Crystal record: RbPtH2 (Cmcm)

This crystal was derived from FrPdH2 (Cmcm; itself a constructed crystal) by replacing Pd by Pt, then replacing Fr by Rb.

We optimised the atoms and lattice with plane-wave r2SCAN in our DFT code, keeping the symmetry. For comparison we relaxed it with the hybrid HSE06 (our DFT code), PBEsol (our DFT code) and the machine-learned potential PET-MAD-S 1.6.

Computing times, on virtual CPUs of a shared Intel Xeon server
Method | k-points | One run
r2SCAN (our DFT code) | 7×7×7 | 66 s on 1 CPU
PBEsol (our DFT code) | 7×7×7 | 40 s on 1 CPU
r2SCAN+D3(BJ) (our DFT code) | 7×7×7 | 29 s on 1 CPU
OFR2 (VASP) | 7×7×7 | not given
HSEsol (our DFT code) | 6×6×6 | 56 s on 4 CPUs
HSE06 (our DFT code) | 6×6×6 | 59 s on 4 CPUs
PET-MAD-S 1.6 | n/a | under 1 s on 1 CPU
One run is the wall time to compute the 8-atom cell from scratch, at fixed geometry with those k-points, plus any analysis of its bands, orbitals and charges, which differs between methods.

HSE06 tends to make a metal's bands too wide and its moments too large, so a GGA is often nearer to measurement. The density of states is a broadened average over interpolated bands, and can be 20% or more from the value at the Fermi level itself. A review of the runs doubts the density of states, as the k-mesh, or the interpolation on it, may be too coarse.

{"space_group": "Cmcm (No. 63)", "abc_angstrom": [5.48, 11.072, 5.321], "angles": [90, 90, 90], "sites": [["H", "8f", 0, 0.3949, 0.0138], ["Pt", "4c", 0, 0.5213, 0.25], ["Rb", "4c", 0, 0.1498, 0.75]]}

At 0 K, r2SCAN finds no imaginary vibration at the zone centre, though HSE06 finds almost no stiffness against one strain.

Property | r2SCAN | HSE06 | PBEsol | PET-MAD-S 1.6
Formation energy (eV/atom) | −0.350 | −0.365 | −0.305 | −0.317
Volume per atom (Å³) | 20.18 | 21.07 | 20.03 | 20.50
Bulk modulus (GPa) | n/a | n/a | 21 | 23
Density of states at E_F (states/eV per atom) | 0.13 | 0.14 | 0.15 | n/a
Highest phonon at Γ (cm⁻¹) | 1717 | 1628 | 1619 | 1508

It has no band gap in r2SCAN, and the states at the Fermi level are mainly Rb s, Pt d and H s. It has none in HSEsol or HSE06 either.